Relaxed crystal structures

AgHgVO4 (C2), relaxed in r2SCAN+rVV10:
{"group": "C2", "cell": {"a": 10.236, "b": 5.376, "c": 7.117, "beta": 97.75}, "sites": [["Ag", "4c", 0.1322, 0, 0.214], ["Hg", "2a", 0, 0.5297, 0], ["Hg", "2b", 0, 0.4895, 0.5], ["V", "4c", 0.1873, 0.9916, 0.7274], ["O", "4c", 0.1361, 0.1355, 0.5208], ["O", "4c", 0.1168, 0.125, 0.9022], ["O", "4c", 0.1369, 0.5437, 0.2355], ["O", "4c", 0.143, 0.6814, 0.7193]]}

AgCdVO4 (Cmcm), relaxed in r2SCAN+rVV10:
{"group": "Cmcm", "cell": {"a": 5.794, "b": 9.227, "c": 6.968}, "sites": [["Cd", "4a", 0, 0, 0], ["V", "4c", 0, 0.351, 0.25], ["Ag", "4c", 0, 0.6885, 0.25], ["O", "8f", 0, 0.2426, 0.0547], ["O", "8g", 0.2458, 0.4612, 0.25]]}

AgMgVO4 (Cmcm), relaxed in r2SCAN+rVV10:
{"group": "Cmcm", "cell": {"a": 5.608, "b": 8.936, "c": 6.67}, "sites": [["Mg", "4a", 0, 0, 0], ["V", "4c", 0, 0.3427, 0.25], ["Ag", "4c", 0, 0.6754, 0.25], ["O", "8f", 0, 0.2245, 0.0535], ["O", "8g", 0.2574, 0.4554, 0.25]]}

CaAgVO4 (Cmcm), relaxed in r2SCAN+rVV10:
{"group": "Cmcm", "cell": {"a": 5.871, "b": 9.29, "c": 7.053}, "sites": [["Ca", "4a", 0, 0, 0], ["V", "4c", 0, 0.3544, 0.25], ["Ag", "4c", 0, 0.6913, 0.25], ["O", "8f", 0, 0.2477, 0.0553], ["O", "8g", 0.2416, 0.4628, 0.25]]}

NaSnVO4 (Cmcm), relaxed in r2SCAN+rVV10:
{"group": "Cmcm", "cell": {"a": 5.659, "b": 10.065, "c": 7.296}, "sites": [["Na", "4a", 0, 0, 0], ["V", "4c", 0, 0.4147, 0.25], ["Sn", "4c", 0, 0.7015, 0.25], ["O", "8f", 0, 0.3187, 0.0608], ["O", "8g", 0.2327, 0.5298, 0.25]]}

KSnVO4 (Cmcm), relaxed in r2SCAN+rVV10:
{"group": "Cmcm", "cell": {"a": 6.4, "b": 9.744, "c": 7.477}, "sites": [["K", "4a", 0, 0, 0], ["V", "4c", 0, 0.4007, 0.25], ["Sn", "4c", 0, 0.6948, 0.25], ["O", "8f", 0, 0.3035, 0.063], ["O", "8g", 0.2043, 0.5207, 0.25]]}

NaHgVO4 (Cmcm), relaxed in r2SCAN+rVV10:
{"group": "Cmcm", "cell": {"a": 5.998, "b": 9.525, "c": 6.766}, "sites": [["Na", "4a", 0, 0, 0], ["V", "4c", 0, 0.3672, 0.25], ["Hg", "4c", 0, 0.7122, 0.25], ["O", "8f", 0, 0.2552, 0.0459], ["O", "8g", 0.2279, 0.4703, 0.25]]}
